Relaxed structures from a DFT study of a Si dangling bond (backed by one Ge, one O and one Si) near the interface of HfO2/SiO2 on Si0.5Ge0.5(001) strained to Si

They can include metastable forms and reference structures, such as a clean host or a free molecule. Learned potentials proposed many of the starting structures, and made any amorphous part.

A reaction's end (Ge40H5Hf33O130Si82, net moment 1 μB), relaxed in r2SCAN:
290
Lattice="10.8885 0 0 0 10.8885 0 1.0953 -0.3708 38.3968" pbc="T T T"
O 2.841 2.743 0.009
O 8.305 8.12 0.055
Si 9.457 9.264 0.141
Si 4.03 3.853 0.165
Si 1.966 7.047 0.244
Si 4.03 9.432 0.234
Si 1.589 1.733 0.272
Si 7.207 6.961 0.348
Si 7.481 1.802 0.43
Si 9.113 3.612 0.44
Si 0.197 8.1 1.442
Si 2.826 0.087 1.5
Si 5.641 2.743 1.546
Ge 5.596 8.218 1.535
Si 8.472 0.037 1.573
Si 3.022 5.482 1.581
Ge 0.067 2.79 1.68
Si 8.302 5.405 1.685
Si 4.247 1.376 2.915
Si 9.755 6.785 2.942
Ge 1.533 9.511 2.89
Ge 7.01 9.597 2.947
Ge 1.546 4.192 2.983
Ge 4.311 6.835 3.035
Ge 9.744 1.313 3.114
Ge 6.922 4.084 3.069
Si 5.577 0.02 4.349
Si 2.909 2.741 4.311
Si 8.378 8.166 4.301
Si 8.35 2.729 4.423
Si 0.163 5.487 4.414
Si 2.915 8.219 4.361
Ge 5.627 5.479 4.502
Ge 0.25 10.834 4.458
Ge 1.607 1.407 5.81
Ge 6.971 1.354 5.768
Ge 4.182 4.086 5.806
Si 9.713 4.093 5.795
Ge 1.563 6.844 5.766
Ge 7.06 6.872 5.83
Si 4.265 9.548 5.78
Ge 9.667 9.499 5.797
Si 2.946 0.019 7.198
Si 8.347 0.022 7.18
Ge 5.611 2.736 7.193
Si 11.05 2.73 7.192
Si 8.388 5.448 7.203
Si 2.893 5.499 7.201
Si 5.609 8.195 7.195
Ge 11.067 8.162 7.222
Ge 4.26 1.382 8.639
Si 9.69 1.365 8.575
Ge 1.545 4.112 8.578
Ge 6.992 4.114 8.611
Si 4.266 6.816 8.586
Ge 7.016 9.54 8.591
Ge 1.561 9.565 8.611
Ge 9.693 6.802 8.654
Ge 5.673 0.029 10.039
Si 10.997 -0.009 9.976
Si 8.343 2.704 9.98
Si 2.937 2.812 9.998
Si 5.588 5.457 10
Si 2.941 8.176 9.978
Si 8.352 8.195 10.038
Ge 11.076 5.439 10.068
Ge 1.54 1.383 11.25
Ge 9.621 4.073 11.426
Ge 6.968 6.807 11.4
Ge 1.587 6.86 11.431
Ge 4.296 9.52 11.409
Si 9.681 9.538 11.447
Ge 7.032 1.396 11.501
Si 4.285 4.123 11.453
Si 2.919 0.087 12.644
Ge 11.048 2.658 12.732
Si 2.969 5.524 12.832
Si 8.297 5.467 12.837
Si 11.054 8.191 12.813
Si 8.334 -0.052 12.908
Si 5.613 2.753 12.874
Ge 5.667 8.181 12.91
Ge 1.615 9.614 14.045
Si 4.241 1.314 14.148
Ge 1.554 4.103 14.059
Si 9.694 6.827 14.179
Ge 9.742 1.277 14.251
Ge 6.946 4.119 14.324
Ge 4.208 6.89 14.379
Ge 7.03 9.531 14.478
Si 2.649 2.511 15.374
Si 10.871 5.225 15.397
Si 0.546 0.199 15.521
Si 8.671 2.944 15.486
Si 3.268 8.799 15.531
Si 5.054 10.449 15.515
Si 5.837 5.785 15.661
Si 8.259 7.843 15.769
O 1.563 1.414 15.921
O 9.776 4.087 15.923
O 7.055 6.788 16.084
O 3.135 3.281 16.723
O 8.174 2.172 16.836
H 5.289 0.045 16.907
O 11.221 10.288 16.939
O 2.513 8.696 17.014
O 5.115 5.459 17.084
O 8.957 8.073 17.248
Si 1.311 9.383 17.885
O 6.508 3.579 18.178
Si 7.885 2.738 18.324
Si 2.633 3.357 18.262
O 10.118 5.912 18.267
O 1.111 3.964 18.358
Si 5.333 4.649 18.456
Si 9.833 7.494 18.497
O 11.258 8.254 18.555
O 9.262 3.489 18.782
O 2.715 1.879 18.887
Si 10.553 4.491 18.943
O 3.852 4.193 18.962
O 1.999 10.252 19.063
O 7.468 1.561 19.322
H 5.124 8.452 19.457
O 5.964 5.556 19.64
H 5.12 7.727 19.674
Si 2.11 0.766 19.872
O 9.042 7.714 19.928
O 0.615 1.303 20.234
O 6.709 10.124 20.312
O 10.76 4.736 20.518
Si 7.571 0.591 20.596
O 9.167 0.294 20.754
O 2.981 0.593 21.215
Si 6.416 5.174 21.153
Si 10.428 1.054 21.39
O 7.867 4.528 21.406
Si 9.227 7.989 21.525
Hf 6.018 8.806 21.593
O 5.317 4.136 21.778
O 6.397 6.653 21.841
O 10.397 8.952 21.89
O 7.124 1.247 21.992
O 3.308 5.765 21.992
Hf 9.764 4.48 22.145
O 10.071 2.434 22.238
O 4.188 8.244 22.281
O 7.877 8.567 22.335
O 9.352 6.585 22.39
O 2.873 3.15 22.504
Si 3.922 4.363 22.53
O 1.587 7.695 22.473
O 11.063 0.282 22.667
Si 3.046 7.18 22.717
O 5.433 10.283 22.888
Hf 3.178 1.036 23.136
Hf 0.717 9.232 23.443
O 11.33 4.829 23.466
O 2.602 9.96 23.618
Hf 7.61 6.641 23.652
Hf 6.605 0.853 23.865
O 4.933 1.967 23.914
O 1.614 1.816 24.066
O 6.505 5.011 24.146
O 3.871 4.6 24.185
Hf 10.461 1.539 24.295
O 8.44 1.982 24.343
O 8.894 4.867 24.266
O 3.37 7.192 24.388
O 5.917 7.609 24.386
Hf 4.479 9.184 24.431
Hf 1.873 3.831 24.505
O 11.491 7.826 24.979
Hf 10.458 6.033 25.062
O 8.758 7.453 25.109
O 10.662 10.596 25.06
O 6.247 10.146 25.214
Hf 7.538 3.609 25.338
Hf 5.074 5.921 25.32
O 3.742 0.348 25.375
O 11.025 3.081 25.587
O 1.406 5.481 25.798
O 6.609 1.67 25.875
Hf 4.573 2.201 26.053
O 2.745 3.011 26.229
O 5.622 4.012 26.257
Hf 2.187 7.318 26.334
O 3.742 8.776 26.341
O 6.733 6.266 26.657
O 3.79 6.024 26.84
O 8.629 9.766 26.848
O 9.813 5.993 26.934
Hf 6.843 -0.248 27.081
Hf 8.326 7.584 27.109
Hf 10.549 10.415 27.114
O 1.482 0.773 27.169
O 8.027 3.753 27.232
O 1.308 9.116 27.191
Hf 3.048 10.471 27.219
O 9.952 1.45 27.354
Hf 0.968 2.713 27.485
O 4.721 0.88 27.676
O 6.52 8.812 27.881
Hf 6.54 4.91 28.222
O 10.002 7.943 28.344
O 1.974 6.902 28.398
O 7.295 1.127 28.517
O 10.418 3.91 28.528
O 2.269 3.789 28.646
Hf 8.905 2.489 28.702
O 4.935 3.657 28.775
Hf 3.406 5.47 28.82
O 8.053 6.169 28.878
Hf 9.984 5.852 29.077
O 5.254 6.381 29.177
O 2.8 9.718 29.184
O 10.648 10.332 29.199
Hf 0.863 8.509 29.302
Hf 5.627 1.872 29.533
O 0.954 1.864 29.67
O 7.328 3.463 29.73
Hf 5.793 8.323 29.713
O 5.438 10.481 29.987
O 3.757 1.503 30.221
O 11.095 6.936 30.44
Hf 2.386 2.966 30.526
O 9.307 1.877 30.597
O 2.935 5.109 30.707
O 7.409 8.2 30.692
Hf 3.63 10.357 30.84
Hf 10.928 0.487 30.909
O 9.564 4.664 31.06
O 4.427 8.464 31.209
O 0.951 9.359 31.211
O 5.877 2.504 31.565
Hf 7.957 3.24 31.72
O 1.974 0.856 31.925
O 1.082 3.686 31.975
Si 10.603 4.5 32.278
Si 7.737 8.399 32.261
O 3.527 3.377 32.397
O 7.102 4.924 32.401
O 9.198 7.838 32.527
Hf 11.191 7.866 32.467
O 9.908 0.087 32.6
O 2.418 7.21 32.585
O 7.488 9.947 32.634
Si 4.858 2.599 32.841
Hf 2.539 5.181 32.784
O 7.832 1.701 32.95
O 11.259 5.81 32.946
O 3.24 9.835 33.019
O 6.526 7.586 33.078
Si 8.434 0.241 33.243
O 4.288 1.115 33.213
Si 2.776 0.473 33.313
O 4.75 5.94 33.264
Hf 4.082 7.949 33.28
O 9.785 3.577 33.375
Si 6.399 5.933 33.414
O 5.461 3.32 34.176
O 11.217 8.716 34.261
O 1.948 0.772 34.63
O 2.463 5.194 34.746
O 7.207 5.836 34.83
O 8.286 0.061 34.867
Si 10.003 3.428 35.038
O 3.443 7.61 35.139
O 11.527 2.873 35.386
O 8.803 2.508 35.572
O 9.668 4.912 35.57
O 9.28 7.463 35.572
O 3.505 2.537 35.653
Si 5.132 2.794 35.702
Si 10.779 8.134 35.693
O 6.213 1.562 35.833
Si 1.976 1.948 35.758
Si 8.514 6.05 35.785
Si 2.467 6.448 35.764
Si 7.826 1.239 35.874
O 11.847 6.974 36.053
O 10.836 9.21 36.943
O 5.464 3.788 36.956
O 1.884 1.248 37.217
O 2.89 5.879 37.23
O 7.91 5.952 37.291
O 8.157 0.779 37.377
H 5.732 9.612 37.389
H 10.684 3.658 37.504
O 4.004 7.943 38.212

A reaction's end (Ge40H5Hf33O130Si82, net moment 1 μB), relaxed in r2SCAN:
290
Lattice="10.8885 0 0 0 10.8885 0 1.0953 -0.3708 38.3968" pbc="T T T"
O 2.84 2.752 0.004
O 8.305 8.129 0.05
Si 9.457 9.274 0.139
Si 4.03 3.863 0.163
Si 1.966 7.056 0.244
Si 4.03 9.44 0.229
Si 1.591 1.741 0.272
Si 7.208 6.97 0.346
Si 7.481 1.811 0.43
Si 9.113 3.62 0.437
Si 0.198 8.113 1.438
Si 2.827 0.095 1.496
Si 5.642 2.753 1.543
Ge 5.596 8.228 1.531
Si 8.474 0.047 1.572
Si 3.024 5.492 1.579
Ge 0.068 2.799 1.677
Si 8.302 5.415 1.68
Si 4.247 1.387 2.91
Si 9.754 6.799 2.934
Ge 1.534 9.522 2.887
Ge 7.009 9.607 2.941
Ge 1.546 4.202 2.978
Ge 4.313 6.845 3.032
Ge 9.746 1.323 3.112
Ge 6.922 4.095 3.066
Si 5.578 0.031 4.342
Si 2.91 2.751 4.305
Si 8.378 8.177 4.294
Si 8.351 2.741 4.42
Si 0.162 5.501 4.401
Si 2.917 8.23 4.356
Ge 0.252 -0.043 4.456
Ge 5.63 5.49 4.501
Ge 1.61 1.419 5.807
Ge 6.971 1.363 5.76
Ge 4.183 4.096 5.802
Si 9.716 4.113 5.784
Ge 1.561 6.852 5.755
Ge 7.062 6.886 5.827
Ge 9.666 9.509 5.791
Si 4.267 9.561 5.773
Si 2.952 0.031 7.193
Si 8.346 0.033 7.173
Ge 5.612 2.743 7.188
Si 11.054 2.755 7.177
Si 2.891 5.512 7.191
Si 8.391 5.461 7.199
Si 5.61 8.21 7.19
Ge 11.067 8.169 7.211
Si 9.688 1.396 8.549
Ge 4.266 1.391 8.64
Ge 1.552 4.124 8.575
Ge 6.991 4.127 8.601
Si 4.26 6.83 8.573
Ge 1.562 9.573 8.593
Ge 7.014 9.554 8.589
Ge 9.694 6.817 8.652
Si 10.998 0.02 9.928
Ge 5.675 0.038 10.048
Si 8.338 2.715 9.97
Si 2.947 2.825 9.999
Si 5.582 5.471 9.979
Si 2.94 8.189 9.969
Si 8.354 8.213 10.035
Ge 11.081 5.451 10.062
Ge 1.547 1.376 11.226
Ge 9.632 4.072 11.412
Ge 6.967 6.811 11.383
Ge 1.593 6.867 11.429
Ge 4.296 9.521 11.414
Si 9.682 9.594 11.409
Ge 7.039 1.409 11.51
Si 4.305 4.135 11.451
Si 2.924 0.098 12.645
Ge 11.037 2.623 12.7
Si 11.061 8.265 12.745
Si 2.983 5.531 12.825
Si 8.294 5.465 12.811
Si 8.335 -0.045 12.921
Si 5.631 2.769 12.892
Ge 5.675 8.18 12.914
Si 9.411 7.156 13.943
Ge 1.607 4.015 13.973
Ge 1.618 9.622 14.043
Si 4.255 1.313 14.156
Ge 9.745 1.287 14.271
Ge 6.983 4.141 14.34
Ge 4.212 6.887 14.386
Ge 7.014 9.544 14.49
H 10.688 6.362 15.033
Si 2.663 2.481 15.379
Si 0.544 0.186 15.531
Si 8.736 2.999 15.508
Si 3.262 8.794 15.533
Si 5.033 10.452 15.523
Si 11.182 5.032 15.575
Si 5.839 5.781 15.674
Si 8.214 7.879 15.807
O 1.561 1.402 15.931
O 9.862 4.128 15.965
O 7.032 6.802 16.121
O 3.082 3.286 16.734
H 1.096 5.461 16.729
H 5.265 0.05 16.915
O 8.211 2.233 16.851
O 11.218 10.267 16.947
O 2.494 8.663 17.006
O 5.12 5.399 17.083
O 8.97 8.032 17.265
Si 1.303 9.35 17.889
Si 2.636 3.313 18.293
O 6.521 3.565 18.257
O 10.105 5.867 18.32
Si 7.896 2.719 18.361
O 1.106 3.882 18.474
Si 5.334 4.637 18.481
Si 9.832 7.456 18.524
O 11.258 8.213 18.559
O 2.745 1.822 18.882
O 9.27 3.446 18.87
O 3.858 4.155 18.979
Si 10.553 4.458 19.019
O 1.991 10.21 19.073
O 7.475 1.487 19.293
O 5.944 5.576 19.651
Si 2.116 0.726 19.874
O 9.042 7.694 19.953
O 0.623 1.274 20.235
O 6.708 10.058 20.311
Si 7.572 0.534 20.583
O 10.767 4.751 20.58
O 9.173 0.256 20.752
O 2.982 0.566 21.223
Si 6.412 5.181 21.154
Si 10.43 1.027 21.385
O 7.86 4.524 21.409
Si 9.236 7.972 21.547
Hf 6.034 8.794 21.646
O 5.319 4.14 21.786
O 6.414 6.654 21.856
O 10.407 8.937 21.897
O 7.122 1.195 21.978
O 3.291 5.747 21.999
O 10.066 2.409 22.229
Hf 9.742 4.454 22.176
O 4.181 8.224 22.214
O 9.356 6.571 22.417
O 7.897 8.561 22.375
O 2.881 3.133 22.51
Si 3.921 4.354 22.535
O 1.584 7.683 22.482
O 11.067 0.267 22.67
Si 3.049 7.175 22.703
O 5.43 10.269 22.909
Hf 3.181 1.026 23.135
Hf 0.722 9.221 23.449
O 11.322 4.805 23.485
O 2.612 9.943 23.623
Hf 7.617 6.636 23.671
Hf 6.614 0.844 23.868
O 4.94 1.953 23.916
O 1.616 1.803 24.069
O 3.87 4.592 24.191
O 6.503 5.006 24.153
Hf 10.465 1.528 24.292
O 8.44 1.981 24.335
O 8.891 4.86 24.285
O 3.381 7.199 24.378
O 5.914 7.614 24.376
Hf 1.874 3.819 24.511
Hf 4.471 9.186 24.457
O 11.495 7.82 24.989
Hf 10.462 6.027 25.069
O 8.764 7.451 25.123
O 10.661 10.59 25.065
O 6.249 10.145 25.225
Hf 7.533 3.602 25.347
Hf 5.072 5.919 25.317
O 3.744 0.334 25.382
O 11.028 3.064 25.593
O 1.411 5.473 25.803
O 6.615 1.667 25.879
Hf 4.575 2.195 26.054
O 2.748 3 26.233
O 5.619 4.007 26.262
Hf 2.188 7.311 26.341
O 3.746 8.768 26.359
O 6.731 6.266 26.655
O 3.792 6.02 26.84
O 9.82 5.989 26.942
O 8.63 9.764 26.856
Hf 6.845 -0.25 27.091
Hf 8.328 7.582 27.118
Hf 10.55 10.411 27.121
O 1.482 0.767 27.176
O 8.027 3.753 27.238
O 1.31 9.112 27.197
Hf 3.048 10.468 27.232
O 9.951 1.444 27.364
Hf 0.968 2.707 27.491
O 4.721 0.881 27.68
O 6.521 8.809 27.887
Hf 6.54 4.91 28.224
O 1.975 6.898 28.401
O 10.003 7.941 28.35
O 7.295 1.128 28.524
O 10.419 3.907 28.532
O 2.27 3.786 28.649
Hf 8.906 2.489 28.708
O 4.934 3.661 28.782
Hf 3.408 5.466 28.824
O 8.053 6.168 28.88
Hf 9.985 5.848 29.083
O 5.255 6.381 29.178
O 2.799 9.717 29.193
O 10.649 10.328 29.204
Hf 0.864 8.506 29.308
Hf 5.627 1.875 29.537
O 0.954 1.86 29.674
O 7.328 3.464 29.733
Hf 5.793 8.322 29.718
O 5.439 10.48 29.989
O 3.757 1.502 30.223
O 11.098 6.932 30.443
Hf 2.385 2.964 30.53
O 9.308 1.876 30.602
O 2.935 5.108 30.71
O 7.41 8.199 30.695
Hf 3.634 10.358 30.847
Hf 10.928 0.485 30.914
O 9.564 4.664 31.061
O 4.428 8.464 31.213
O 0.949 9.356 31.216
O 5.876 2.504 31.567
Hf 7.957 3.24 31.724
O 1.974 0.854 31.928
O 1.081 3.685 31.976
Si 10.602 4.5 32.28
Si 7.737 8.398 32.265
O 3.525 3.375 32.4
O 7.1 4.924 32.401
O 9.198 7.835 32.53
Hf 11.19 7.865 32.472
O 9.906 0.087 32.604
O 2.418 7.209 32.587
O 7.488 9.946 32.637
Si 4.857 2.598 32.844
Hf 2.538 5.18 32.788
O 11.259 5.808 32.949
O 7.829 1.699 32.951
O 3.239 9.834 33.022
O 6.524 7.585 33.079
Si 8.432 0.24 33.247
O 4.288 1.113 33.212
Si 2.775 0.472 33.316
O 4.748 5.939 33.266
Hf 4.081 7.948 33.285
O 9.781 3.577 33.374
Si 6.398 5.933 33.416
O 5.462 3.32 34.176
O 11.218 8.72 34.261
O 1.947 0.773 34.632
O 2.461 5.195 34.748
O 7.207 5.836 34.831
O 8.283 0.062 34.87
Si 10.001 3.43 35.039
O 3.441 7.612 35.141
O 11.525 2.875 35.383
O 3.504 2.54 35.649
O 8.8 2.511 35.572
O 9.667 4.914 35.569
O 9.28 7.466 35.569
Si 5.131 2.798 35.704
Si 10.777 8.138 35.694
O 6.21 1.565 35.834
Si 1.975 1.951 35.758
Si 8.514 6.053 35.785
Si 2.464 6.45 35.767
Si 7.823 1.241 35.876
O 11.845 6.978 36.053
O 10.835 9.217 36.939
O 5.463 3.796 36.953
O 1.884 1.253 37.217
O 2.888 5.883 37.232
O 7.91 5.958 37.289
O 8.156 0.783 37.379
H 5.73 9.619 37.383
H 10.684 3.664 37.5
O 4.003 7.951 38.206

A reaction's end (Ge40H5Hf33O130Si82, net moment 1 μB), relaxed in HSE06:
290
Lattice="10.8885 0 0 0 10.8885 0 1.0953 -0.3708 38.3968" pbc="T T T"
O 2.841 2.733 0.027
O 8.305 8.117 0.075
Si 4.025 3.844 0.176
Si 1.962 7.049 0.248
Si 9.456 9.258 0.152
Si 4.023 9.434 0.241
Si 1.592 1.724 0.282
Si 7.472 1.797 0.445
Si 7.205 6.961 0.356
Si 9.099 3.604 0.458
Si 0.194 8.095 1.448
Si 2.824 0.085 1.511
Ge 5.59 8.216 1.538
Si 8.466 0.03 1.577
Si 5.633 2.737 1.558
Si 3.014 5.479 1.579
Ge 0.061 2.784 1.682
Si 8.295 5.403 1.692
Si 4.241 1.372 2.924
Si 9.75 6.781 2.944
Ge 1.528 9.507 2.893
Ge 1.538 4.19 2.982
Ge 4.304 6.83 3.035
Ge 7.003 9.594 2.95
Ge 9.738 1.307 3.116
Ge 6.914 4.082 3.074
Si 2.901 2.738 4.31
Si 8.373 8.161 4.299
Si 5.57 0.016 4.351
Si 8.345 2.727 4.422
Si 0.154 5.482 4.414
Si 2.91 8.217 4.361
Ge 5.619 5.477 4.506
Ge 0.244 10.829 4.46
Ge 1.6 1.405 5.81
Ge 6.964 1.351 5.765
Ge 4.172 4.084 5.807
Si 9.706 4.09 5.794
Ge 1.556 6.842 5.762
Ge 7.054 6.87 5.831
Si 4.258 9.546 5.78
Ge 9.659 9.495 5.797
Si 2.941 0.016 7.195
Si 8.34 0.021 7.176
Ge 5.603 2.733 7.19
Si 11.041 2.728 7.188
Si 8.383 5.444 7.201
Si 2.884 5.5 7.198
Si 5.601 8.194 7.191
Ge 11.06 8.159 7.219
Ge 4.252 1.382 8.638
Si 9.682 1.363 8.569
Ge 1.536 4.112 8.571
Ge 6.984 4.112 8.608
Si 4.258 6.816 8.579
Ge 7.007 9.539 8.585
Ge 1.555 9.562 8.607
Ge 9.685 6.8 8.652
Ge 5.665 0.025 10.035
Si 10.988 -0.011 9.965
Si 8.337 2.701 9.974
Si 2.928 2.816 9.991
Si 5.576 5.457 9.99
Si 2.936 8.175 9.973
Si 8.344 8.196 10.03
Ge 11.07 5.437 10.064
Ge 1.528 1.384 11.237
Si 4.273 4.129 11.443
Ge 9.614 4.071 11.419
Ge 6.955 6.808 11.386
Ge 1.583 6.859 11.427
Ge 4.289 9.517 11.408
Si 9.675 9.538 11.435
Ge 7.025 1.394 11.495
Si 2.909 0.092 12.631
Ge 11.038 2.654 12.726
Si 2.966 5.529 12.832
Si 8.286 5.47 12.817
Si 11.043 8.19 12.799
Si 8.329 -0.057 12.896
Si 5.598 2.756 12.854
Ge 5.661 8.176 12.908
Ge 1.547 4.1 14.049
Ge 1.603 9.618 14.029
Si 4.23 1.32 14.129
Ge 9.728 1.275 14.244
Si 9.676 6.829 14.159
Ge 6.931 4.124 14.295
Ge 4.201 6.897 14.387
Ge 7.03 9.526 14.467
Si 2.641 2.507 15.367
Si 10.84 5.216 15.364
Si 0.534 0.2 15.511
Si 8.642 2.945 15.466
Si 3.273 8.832 15.509
Si 5.061 10.463 15.486
Si 5.839 5.778 15.655
Si 8.255 7.836 15.764
O 1.554 1.41 15.898
O 9.746 4.087 15.892
O 7.053 6.784 16.069
O 3.124 3.259 16.723
O 8.132 2.19 16.817
H 5.293 0.057 16.877
O 11.206 10.301 16.932
O 2.534 8.782 16.996
O 5.152 5.41 17.079
H 2.051 6.048 17.13
O 8.959 8.05 17.241
H 2.736 6.218 17.367
Si 1.308 9.403 17.87
Si 7.876 2.712 18.323
Si 2.626 3.347 18.259
O 6.491 3.54 18.254
O 10.13 5.898 18.27
O 1.095 3.929 18.361
Si 5.332 4.636 18.472
Si 9.85 7.482 18.483
O 11.274 8.242 18.507
O 9.25 3.475 18.766
O 2.708 1.875 18.893
Si 10.544 4.469 18.938
O 3.844 4.186 18.955
O 1.965 10.256 19.073
O 7.501 1.497 19.291
O 5.953 5.563 19.643
Si 2.094 0.767 19.874
O 9.083 7.713 19.925
O 0.601 1.301 20.242
O 6.704 10.075 20.301
O 10.742 4.704 20.512
Si 7.569 0.545 20.579
O 9.165 0.261 20.768
Si 6.411 5.183 21.149
O 2.966 0.602 21.215
Si 10.418 1.039 21.393
O 7.856 4.535 21.417
Si 9.249 7.976 21.523
Hf 6.036 8.798 21.627
O 5.312 4.154 21.785
O 6.405 6.658 21.841
O 10.407 8.938 21.912
O 7.111 1.205 21.969
O 3.292 5.766 22.004
Hf 9.756 4.469 22.142
O 10.058 2.418 22.239
O 4.189 8.238 22.21
O 7.901 8.549 22.338
O 9.361 6.572 22.384
O 2.881 3.16 22.521
Si 3.921 4.376 22.539
O 1.596 7.706 22.482
O 11.059 0.277 22.672
Si 3.057 7.196 22.702
O 5.459 10.259 22.909
Hf 3.168 1.045 23.127
Hf 0.73 9.237 23.45
O 11.313 4.812 23.472
Hf 7.62 6.639 23.646
O 2.625 9.963 23.614
Hf 6.613 0.855 23.859
O 4.929 1.948 23.908
O 1.608 1.825 24.055
O 3.874 4.613 24.191
O 6.507 5.02 24.158
Hf 10.464 1.548 24.289
O 8.435 1.99 24.338
O 8.89 4.872 24.269
O 3.389 7.221 24.374
O 5.922 7.619 24.371
Hf 1.874 3.837 24.508
Hf 4.481 9.199 24.453
O 11.496 7.834 24.985
Hf 10.459 6.038 25.057
O 8.764 7.446 25.107
O 10.67 10.614 25.066
O 6.249 10.165 25.228
Hf 7.534 3.617 25.345
Hf 5.081 5.931 25.321
O 3.74 0.346 25.391
O 11.034 3.077 25.591
O 1.41 5.493 25.783
O 6.608 1.686 25.863
Hf 4.573 2.2 26.042
O 2.746 3.011 26.222
O 5.62 4.019 26.263
Hf 2.19 7.325 26.337
O 3.742 8.784 26.352
O 6.732 6.277 26.66
O 3.789 6.037 26.837
O 9.821 6.003 26.933
O 8.64 9.772 26.85
Hf 6.857 -0.239 27.088
Hf 8.336 7.587 27.109
Hf 10.559 10.431 27.118
O 1.488 0.778 27.184
O 8.021 3.761 27.24
O 1.315 9.126 27.2
Hf 3.051 10.478 27.237
O 9.961 1.461 27.371
Hf 0.97 2.716 27.49
O 4.725 0.9 27.675
O 6.538 8.827 27.891
Hf 6.545 4.923 28.227
O 10.01 7.94 28.347
O 1.975 6.906 28.394
O 7.294 1.145 28.515
O 10.42 3.919 28.53
O 2.275 3.791 28.647
Hf 8.907 2.503 28.709
O 4.943 3.682 28.794
Hf 3.411 5.474 28.819
O 8.06 6.18 28.873
Hf 9.991 5.863 29.074
O 5.252 6.4 29.175
O 2.805 9.723 29.199
O 10.656 10.332 29.198
Hf 0.866 8.515 29.305
Hf 5.63 1.887 29.534
O 0.956 1.872 29.685
O 7.332 3.47 29.739
Hf 5.803 8.337 29.719
O 5.439 10.489 29.977
O 3.765 1.513 30.226
O 11.098 6.941 30.439
Hf 2.391 2.975 30.529
O 9.303 1.875 30.596
O 2.93 5.111 30.702
O 7.413 8.217 30.704
Hf 3.643 10.371 30.848
Hf 10.927 0.489 30.91
O 9.576 4.652 31.082
O 4.446 8.486 31.221
O 0.937 9.361 31.213
O 5.887 2.502 31.575
Hf 7.963 3.244 31.728
O 1.98 0.85 31.927
O 1.099 3.691 31.987
Si 10.618 4.496 32.294
Si 7.749 8.409 32.269
O 3.543 3.391 32.388
O 7.11 4.924 32.42
O 9.207 7.847 32.526
Hf 11.196 7.868 32.472
O 9.914 0.098 32.603
O 2.434 7.218 32.587
O 7.502 9.953 32.648
Si 4.862 2.604 32.844
Hf 2.551 5.192 32.784
O 11.277 5.813 32.94
O 7.848 1.707 32.957
O 3.251 9.844 33.022
O 6.544 7.592 33.085
O 4.284 1.124 33.208
Si 8.446 0.249 33.252
Si 2.777 0.476 33.316
O 4.769 5.957 33.272
Hf 4.094 7.957 33.287
O 9.815 3.58 33.4
Si 6.416 5.943 33.425
O 5.454 3.314 34.185
O 11.214 8.712 34.268
O 1.951 0.779 34.63
O 2.477 5.212 34.743
O 7.22 5.846 34.839
O 8.296 0.068 34.874
Si 10.02 3.426 35.061
O 3.458 7.622 35.143
O 11.54 2.871 35.416
O 8.823 2.501 35.584
O 9.669 4.904 35.592
O 9.296 7.454 35.586
O 3.512 2.523 35.665
Si 5.136 2.785 35.71
Si 10.788 8.132 35.703
O 6.226 1.564 35.83
Si 1.985 1.938 35.772
Si 8.522 6.049 35.799
Si 2.483 6.461 35.765
Si 7.837 1.241 35.882
O 11.866 6.985 36.056
O 5.463 3.771 36.97
O 10.838 9.201 36.956
O 1.9 1.227 37.223
O 2.9 5.891 37.229
O 7.911 5.957 37.299
O 8.152 0.788 37.387
H 5.719 9.613 37.394
H 10.657 3.645 37.517
O 3.99 7.953 38.23
